Relaxed structures: Na(110) on Sn-ended Ti2SnC(0001) (211 MAX structure)

The metal film is strained to fit the substrate, and the learned potential PET-MAD placed it. DFT then relaxed the substrate's upper half and the film's two nearest planes, with the rest of the film rigid.

The interface (18 C, 24 Na, 18 Sn and 36 Ti atoms), relaxed in r2SCAN+rVV10:
96
Lattice="-1.5781 8.1998 0 -9.4684 0 0 0 0 34.232" pbc="T T F"
Ti -9.468 1.822 5.5
Ti -6.312 1.822 5.5
Ti -3.156 1.822 5.5
Ti -7.89 4.556 5.5
Ti -4.734 4.556 5.5
Ti -1.578 4.556 5.5
Ti -9.468 7.289 5.5
Ti -6.312 7.289 5.5
Ti -3.156 7.289 5.5
C -6.312 0 6.545
C -3.156 0 6.545
C 0 0 6.545
C -7.89 2.733 6.545
C -4.734 2.733 6.545
C -1.578 2.733 6.545
C -9.468 5.467 6.545
C -6.312 5.467 6.545
C -3.156 5.467 6.545
Ti -7.89 0.911 7.696
Ti -4.734 0.911 7.696
Ti -1.578 0.911 7.696
Ti -9.468 3.645 7.696
Ti -6.312 3.645 7.696
Ti -3.156 3.645 7.696
Ti -7.89 6.378 7.696
Ti -4.734 6.378 7.696
Ti -1.578 6.378 7.696
Sn -9.468 1.822 10.012
Sn -6.312 1.822 10.012
Sn -3.156 1.822 10.012
Sn -7.89 4.556 10.012
Sn -4.734 4.556 10.012
Sn -1.578 4.556 10.012
Sn -9.468 7.289 10.012
Sn -6.312 7.289 10.012
Sn -3.156 7.289 10.012
Ti -7.892 0.908 12.32
Ti -4.737 0.911 12.32
Ti -1.58 0.911 12.32
Ti -9.472 3.64 12.321
Ti -6.313 3.639 12.32
Ti -3.157 3.642 12.323
Ti -7.894 6.374 12.317
Ti -4.734 6.375 12.316
Ti -1.579 6.374 12.32
C -3.158 0.002 13.436
C -7.892 2.729 13.439
C -4.738 2.733 13.444
C -1.58 2.732 13.446
C -9.47 5.464 13.44
C -6.312 5.464 13.433
C -3.156 5.466 13.44
C -7.894 8.198 13.438
C -1.579 8.199 13.439
Ti -9.467 1.821 14.548
Ti -7.886 4.556 14.539
Ti -4.734 4.562 14.546
Ti -9.469 7.289 14.546
Ti -6.314 7.288 14.534
Ti -3.158 7.293 14.54
Ti -6.316 1.82 14.55
Ti -3.161 1.824 14.55
Ti -1.579 4.559 14.554
Sn -4.777 0.883 16.943
Sn -1.595 0.932 16.932
Sn -9.426 3.601 16.935
Sn -6.261 3.651 16.94
Sn -7.892 6.301 16.919
Sn -4.732 6.442 16.92
Sn -1.577 6.376 16.946
Sn -7.887 0.88 16.989
Sn -3.145 3.663 16.984
Na -3.356 1.734 19.576
Na -7.63 2.822 19.595
Na -1.207 4.632 19.592
Na -4.846 5.067 19.598
Na -7.689 7.633 19.62
Na -1.902 8.138 19.597
Na -4.732 7.744 22.629
Na -0.55 2.322 22.659
Na -7.388 5.092 22.655
Na -6.542 1.082 22.78
Na -3.891 3.725 22.787
Na -1.26 6.494 22.801
Na -0.108 0.323 25.764
Na -3.527 1.69 25.764
Na -6.946 3.057 25.764
Na -0.897 4.423 25.764
Na -4.316 5.79 25.764
Na -7.735 7.157 25.764
Na -6.552 1.007 28.74
Na -0.503 2.373 28.74
Na -3.922 3.74 28.74
Na -7.341 5.107 28.74
Na -1.292 6.473 28.74
Na -4.711 7.84 28.74

The substrate's slab alone (18 C, 18 Sn and 36 Ti atoms), relaxed in r2SCAN+rVV10:
72
Lattice="-1.5781 8.1998 0 -9.4684 0 0 0 0 34.232" pbc="T T F"
Ti -9.468 1.822 5.5
Ti -6.312 1.822 5.5
Ti -3.156 1.822 5.5
Ti -7.89 4.556 5.5
Ti -4.734 4.556 5.5
Ti -1.578 4.556 5.5
Ti -9.468 7.289 5.5
Ti -6.312 7.289 5.5
Ti -3.156 7.289 5.5
C -6.312 0 6.545
C -3.156 0 6.545
C 0 0 6.545
C -7.89 2.733 6.545
C -4.734 2.733 6.545
C -1.578 2.733 6.545
C -9.468 5.467 6.545
C -6.312 5.467 6.545
C -3.156 5.467 6.545
Ti -7.89 0.911 7.696
Ti -4.734 0.911 7.696
Ti -1.578 0.911 7.696
Ti -9.468 3.645 7.696
Ti -6.312 3.645 7.696
Ti -3.156 3.645 7.696
Ti -7.89 6.378 7.696
Ti -4.734 6.378 7.696
Ti -1.578 6.378 7.696
Sn -9.468 1.822 10.012
Sn -6.312 1.822 10.012
Sn -3.156 1.822 10.012
Sn -7.89 4.556 10.012
Sn -4.734 4.556 10.012
Sn -1.578 4.556 10.012
Sn -9.468 7.289 10.012
Sn -6.312 7.289 10.012
Sn -3.156 7.289 10.012
Ti -7.891 0.909 12.327
Ti -4.737 0.912 12.325
Ti -1.579 0.912 12.325
Ti -9.471 3.645 12.326
Ti -6.312 3.643 12.324
Ti -3.156 3.645 12.327
Ti -7.894 6.378 12.325
Ti -4.734 6.378 12.323
Ti -1.578 6.377 12.328
C -6.314 0.001 13.446
C -3.157 0.002 13.442
C 0.001 0 13.446
C -7.89 2.733 13.442
C -4.736 2.735 13.445
C -1.578 2.734 13.446
C -9.47 5.468 13.447
C -6.311 5.467 13.44
C -3.155 5.468 13.446
Ti -9.466 1.824 14.548
Ti -3.158 1.825 14.547
Ti -7.886 4.556 14.542
Ti -4.733 4.56 14.549
Ti -6.313 7.29 14.543
Ti -3.155 7.291 14.548
Ti -6.312 1.826 14.551
Ti -1.578 4.558 14.553
Ti -9.469 7.292 14.556
Sn -4.75 0.905 17.029
Sn -1.59 0.929 17.014
Sn -9.463 3.641 17.016
Sn -6.304 3.667 17.032
Sn -7.895 6.354 17.011
Sn -4.741 6.414 17.018
Sn -7.889 0.924 17.091
Sn -3.163 3.653 17.075
Sn -1.582 6.388 17.063

The strained film alone (24 Na atoms), relaxed in r2SCAN+rVV10:
24
Lattice="-1.5781 8.1998 0 -9.4684 0 0 0 0 34.232" pbc="T T F"
Na -0.393 0.154 19.743
Na -3.75 1.689 19.779
Na -7.245 2.915 19.755
Na -1.13 4.445 19.774
Na -4.617 5.597 19.75
Na -7.944 7.196 19.794
Na -0.527 2.326 22.685
Na -7.363 5.064 22.697
Na -4.734 7.785 22.688
Na -6.54 1.022 22.762
Na -3.911 3.737 22.759
Na -1.276 6.478 22.755
Na -0.108 0.323 25.764
Na -3.527 1.69 25.764
Na -6.946 3.057 25.764
Na -0.897 4.423 25.764
Na -4.316 5.79 25.764
Na -7.735 7.157 25.764
Na -6.552 1.007 28.74
Na -0.503 2.373 28.74
Na -3.922 3.74 28.74
Na -7.341 5.107 28.74
Na -1.292 6.473 28.74
Na -4.711 7.84 28.74

The substrate's slab alone (18 C, 18 Sn and 36 Ti atoms), relaxed in r2SCAN+rVV10:
72
Lattice="-1.5781 8.1998 0 -9.4684 0 0 0 0 34.232" pbc="T T F"
Ti -9.468 1.822 5.5
Ti -6.312 1.822 5.5
Ti -3.156 1.822 5.5
Ti -7.89 4.556 5.5
Ti -4.734 4.556 5.5
Ti -1.578 4.556 5.5
Ti -9.468 7.289 5.5
Ti -6.312 7.289 5.5
Ti -3.156 7.289 5.5
C -6.312 0 6.545
C -3.156 0 6.545
C 0 0 6.545
C -7.89 2.733 6.545
C -4.734 2.733 6.545
C -1.578 2.733 6.545
C -9.468 5.467 6.545
C -6.312 5.467 6.545
C -3.156 5.467 6.545
Ti -7.89 0.911 7.696
Ti -4.734 0.911 7.696
Ti -1.578 0.911 7.696
Ti -9.468 3.645 7.696
Ti -6.312 3.645 7.696
Ti -3.156 3.645 7.696
Ti -7.89 6.378 7.696
Ti -4.734 6.378 7.696
Ti -1.578 6.378 7.696
Sn -9.468 1.822 10.012
Sn -6.312 1.822 10.012
Sn -3.156 1.822 10.012
Sn -7.89 4.556 10.012
Sn -4.734 4.556 10.012
Sn -1.578 4.556 10.012
Sn -9.468 7.289 10.012
Sn -6.312 7.289 10.012
Sn -3.156 7.289 10.012
Ti -7.89 0.911 12.323
Ti -4.734 0.911 12.323
Ti -1.578 0.911 12.323
Ti -9.468 3.644 12.323
Ti -6.312 3.644 12.323
Ti -3.156 3.644 12.323
Ti -7.89 6.378 12.323
Ti -4.734 6.378 12.323
Ti -1.578 6.378 12.323
C -6.312 0 13.44
C -3.156 0 13.44
C 0 0 13.44
C -7.891 2.733 13.44
C -4.734 2.733 13.44
C -1.578 2.733 13.44
C -9.469 5.467 13.44
C -6.312 5.467 13.44
C -3.156 5.467 13.44
Ti -9.468 1.822 14.539
Ti -6.312 1.822 14.539
Ti -3.156 1.822 14.539
Ti -7.89 4.556 14.539
Ti -4.734 4.556 14.539
Ti -1.578 4.556 14.539
Ti -9.468 7.289 14.539
Ti -6.312 7.289 14.539
Ti -3.156 7.289 14.539
Sn -7.885 0.914 17.037
Sn -4.729 0.914 17.037
Sn -1.573 0.914 17.037
Sn -9.463 3.647 17.037
Sn -6.307 3.647 17.037
Sn -3.151 3.647 17.037
Sn -7.885 6.381 17.037
Sn -4.729 6.381 17.037
Sn -1.573 6.381 17.037

The strained film alone (24 Na atoms), relaxed in r2SCAN+rVV10:
24
Lattice="-1.5781 8.1998 0 -9.4684 0 0 0 0 34.232" pbc="T T F"
Na -0.13 0.54 19.273
Na -3.549 1.907 19.273
Na -6.968 3.273 19.273
Na -0.919 4.64 19.273
Na -4.338 6.007 19.273
Na -7.757 7.373 19.273
Na -6.574 1.223 22.249
Na -0.524 2.59 22.249
Na -3.944 3.957 22.249
Na -7.363 5.323 22.249
Na -1.313 6.69 22.249
Na -4.732 8.056 22.249
Na -0.13 0.54 25.225
Na -3.549 1.907 25.225
Na -6.968 3.273 25.225
Na -0.919 4.64 25.225
Na -4.338 6.007 25.225
Na -7.757 7.373 25.225
Na -6.574 1.223 28.202
Na -0.524 2.59 28.202
Na -3.944 3.957 28.202
Na -7.363 5.323 28.202
Na -1.313 6.69 28.202
Na -4.732 8.056 28.202
